Relaxed crystal structures

La2CuTe4 (P21/m), relaxed in r2SCAN+rVV10:
{"group": "P2_1/m", "cell": {"a": 8.651, "b": 6.415, "c": 7.693, "beta": 91.83}, "sites": [["La", "2e", 0.0618, 0.25, 0.2408], ["La", "2e", 0.555, 0.25, 0.7658], ["Te", "2e", 0.4101, 0.25, 0.38], ["Te", "2e", 0.8954, 0.25, 0.6098], ["Te", "4f", 0.2459, 0.0026, 0.9165], ["Cu", "2e", 0.7022, 0.25, 0.3516]]}

La4CuTe8 (Pm), relaxed in r2SCAN+rVV10:
{"group": "Pm", "cell": {"a": 8.729, "b": 6.189, "c": 7.813, "beta": 91.26}, "sites": [["La", "1a", 0.062, 0, 0.24], ["La", "1a", 0.5523, 0, 0.7642], ["La", "1b", 0.9393, 0.5, 0.7365], ["La", "1b", 0.4429, 0.5, 0.2505], ["Te", "1a", 0.4071, 0, 0.3874], ["Te", "1a", 0.8895, 0, 0.6021], ["Te", "1b", 0.5879, 0.5, 0.6299], ["Te", "1b", 0.1001, 0.5, 0.3786], ["Te", "2c", 0.2432, 0.2497, 0.9186], ["Te", "2c", 0.7503, 0.2522, 0.0806], ["Cu", "1a", 0.6965, 0, 0.3502]]}

CuTh2Te6 (Pm), relaxed in LDA:
{"group": "Pm", "cell": {"a": 6.092, "b": 4.325, "c": 10.188, "beta": 98.14}, "sites": [["Th", "1a", 0.293, 0, 0.665], ["Th", "1b", 0.7159, 0.5, 0.3343], ["Te", "1a", 0.768, 0, 0.5609], ["Te", "1b", 0.2395, 0.5, 0.4386], ["Te", "1a", 0.4279, 0, 0.1641], ["Te", "1a", 0.9151, 0, 0.1584], ["Te", "1b", 0.5692, 0.5, 0.8389], ["Te", "1b", 0.0583, 0.5, 0.8344], ["Cu", "1a", 0.1368, 0, 0.9579]]}

Lu4CuTe8 (Pm), relaxed in r2SCAN+rVV10:
{"group": "Pm", "cell": {"a": 8.049, "b": 6.003, "c": 7.53, "beta": 90.48}, "sites": [["Lu", "1a", 0.062, 0, 0.243], ["Lu", "1a", 0.563, 0, 0.7632], ["Lu", "1b", 0.9547, 0.5, 0.7459], ["Lu", "1b", 0.4398, 0.5, 0.2675], ["Te", "1a", 0.3958, 0, 0.4115], ["Te", "1a", 0.9139, 0, 0.6188], ["Te", "1b", 0.6022, 0.5, 0.6265], ["Te", "1b", 0.0931, 0.5, 0.3856], ["Te", "2c", 0.2538, 0.2498, 0.936], ["Te", "2c", 0.7488, 0.2518, 0.0778], ["Cu", "1a", 0.7061, 0, 0.3646]]}

CuMo3Te3 (P63/m), relaxed in r2SCAN+rVV10:
{"group": "P6_3/m", "cell": {"a": 9.315, "c": 4.549}, "sites": [["Mo", "6h", 0.1427, 0.1788, 0.25], ["Te", "6h", 0.3842, 0.0784, 0.25], ["Cu", "2d", "2/3", "1/3", 0.25]]}

CuTh2Te6 (Pm), relaxed in r2SCAN+rVV10:
{"group": "Pm", "cell": {"a": 6.159, "b": 4.387, "c": 10.7, "beta": 98.18}, "sites": [["Th", "1a", 0.291, 0, 0.666], ["Th", "1b", 0.7061, 0.5, 0.3156], ["Te", "1a", 0.7588, 0, 0.5404], ["Te", "1b", 0.2368, 0.5, 0.4424], ["Te", "1a", 0.4177, 0, 0.1565], ["Te", "1a", 0.9127, 0, 0.1546], ["Te", "1b", 0.5792, 0.5, 0.841], ["Te", "1b", 0.0958, 0.5, 0.8459], ["Cu", "1b", 0.8001, 0.5, 0.6562]]}

CuHf2Te6 (Pm), relaxed in r2SCAN+rVV10:
{"group": "Pm", "cell": {"a": 6.026, "b": 3.98, "c": 10.224, "beta": 100.59}, "sites": [["Hf", "1a", 0.289, 0, 0.659], ["Hf", "1b", 0.6971, 0.5, 0.3281], ["Te", "1a", 0.7617, 0, 0.5413], ["Te", "1b", 0.2264, 0.5, 0.4458], ["Te", "1a", 0.3928, 0, 0.1737], ["Te", "1a", 0.884, 0, 0.1606], ["Te", "1b", 0.6104, 0.5, 0.8108], ["Te", "1b", 0.1125, 0.5, 0.8276], ["Cu", "1a", 0.5349, 0, 0.9538]]}

CuTh2Te6 (P21/m), relaxed in r2SCAN+rVV10:
{"group": "P2_1/m", "cell": {"a": 12.361, "b": 4.367, "c": 10.479, "beta": 98.91}, "sites": [["Th", "2e", 0.8927, 0.25, 0.6626], ["Th", "2e", 0.4003, 0.25, 0.6698], ["Te", "2e", 0.1325, 0.25, 0.5598], ["Te", "2e", 0.6331, 0.25, 0.5561], ["Te", "2e", 0.9426, 0.25, 0.1694], ["Te", "2e", 0.4557, 0.25, 0.1601], ["Te", "2e", 0.2096, 0.25, 0.1653], ["Te", "2e", 0.6922, 0.25, 0.1517], ["Cu", "2e", 0.0504, 0.25, 0.9696]]}
